Relaxed surfaces of Ti4Ta2Ge5 (Ibam)

Miller indices refer to the conventional cell with roughly a = 8.0 Å, b = 17.1 Å, c = 5.3 Å. A slab's termination, or an adsorbate's site, needn't be the most stable one. Unless it was free, the lattice is the bulk crystal's, which may come from another functional.

A (010) slab (10 Ge, 4 Ta and 8 Ti atoms), relaxed in RPBE with the first 12 atoms held:
22
Lattice="5.3676 0 0 0 8.0389 0 0 0 22.3934" pbc="T T F"
Ge 0 1.176 6.079
Ge 2.684 6.862 6.079
Ti 2.684 1.463 6.274
Ti 0 6.576 6.274
Ti 0 3.076 7.832
Ti 2.684 4.963 7.832
Ta 1.342 0 8.359
Ta 4.026 0 8.359
Ge 2.684 2.413 8.715
Ge 0 5.626 8.715
Ge 0 1.606 10.063
Ge 2.684 6.433 10.063
Ta 1.342 4.019 10.517
Ta 4.026 4.019 10.517
Ti 2.684 0.973 10.992
Ti 0 7.066 10.992
Ti 0 2.18 12.66
Ti 2.684 5.859 12.66
Ge 2.684 3.028 12.777
Ge 0 5.01 12.777
Ge 1.342 0 13.263
Ge 4.026 0 13.263

A (010) slab with CO added as an adsorbate (1 C, 10 Ge, 1 O, 4 Ta and 8 Ti atoms), relaxed in RPBE with the first 12 atoms held:
24
Lattice="5.3676 0 0 0 8.0389 0 0 0 22.3934" pbc="T T F"
Ge 1.342 0 6.439
Ge 4.026 0 6.439
Ti 0 2.155 7.227
Ge 2.684 3.151 7.163
Ge 0 4.888 7.163
Ti 2.684 5.884 7.227
Ti 2.684 0.903 8.66
Ti 0 7.136 8.66
Ta 1.342 4.019 9.473
Ta 4.026 4.019 9.473
Ge 0 1.606 9.83
Ge 2.684 6.433 9.83
Ge 2.683 2.389 11.142
Ge 0.011 5.639 11.174
Ta 1.347 0.011 11.529
Ta 4.023 8.028 11.653
Ti 0.003 3.013 12.201
Ti 2.731 4.961 12.201
Ti 2.978 2.05 13.648
C 3.886 4.025 13.736
Ti 5.009 6.013 13.736
Ge 0.189 0.899 13.855
Ge 2.464 7.115 13.852
O 4.711 4.399 14.742

A (010) slab with CO added as an adsorbate (1 C, 10 Ge, 1 O, 4 Ta and 8 Ti atoms), relaxed in RPBE with the first 12 atoms held:
24
Lattice="5.3676 0 0 0 8.0389 0 0 0 22.3934" pbc="T T F"
Ge 1.342 0 6.439
Ge 4.026 0 6.439
Ti 0 2.155 7.227
Ge 2.684 3.151 7.163
Ge 0 4.888 7.163
Ti 2.684 5.884 7.227
Ti 2.684 0.903 8.66
Ti 0 7.136 8.66
Ta 1.342 4.019 9.473
Ta 4.026 4.019 9.473
Ge 0 1.606 9.83
Ge 2.684 6.433 9.83
Ge 2.671 2.344 11.068
Ge 0.018 5.625 11.164
Ta 1.346 0.01 11.554
Ta 4.042 8.026 11.605
Ti 2.647 4.921 12.203
Ti 5.274 3.005 12.255
Ti 2.751 1.954 13.604
Ti 0.084 6.226 13.683
C 3.699 3.649 13.798
Ge 2.659 7.124 13.81
Ge 0.051 0.89 13.882
O 4.646 4.499 14.136

A (010) slab (10 Ge, 4 Ta and 8 Ti atoms), relaxed in RPBE with the first 12 atoms held:
22
Lattice="5.3676 0 0 0 8.0389 0 0 0 22.3934" pbc="T T F"
Ge 1.342 0 6.439
Ge 4.026 0 6.439
Ti 0 2.155 7.227
Ge 2.684 3.151 7.163
Ge 0 4.888 7.163
Ti 2.684 5.884 7.227
Ti 2.684 0.903 8.66
Ti 0 7.136 8.66
Ta 1.342 4.019 9.473
Ta 4.026 4.019 9.473
Ge 0 1.606 9.83
Ge 2.684 6.433 9.83
Ge 2.684 2.441 11.258
Ge 5.366 5.598 11.258
Ta 1.341 0 11.586
Ta 4.025 0 11.585
Ti 5.367 3.056 12.076
Ti 2.68 4.983 12.077
Ti 2.682 1.439 13.668
Ti 0.001 6.601 13.668
Ge 0.001 1.195 13.863
Ge 2.683 6.845 13.863
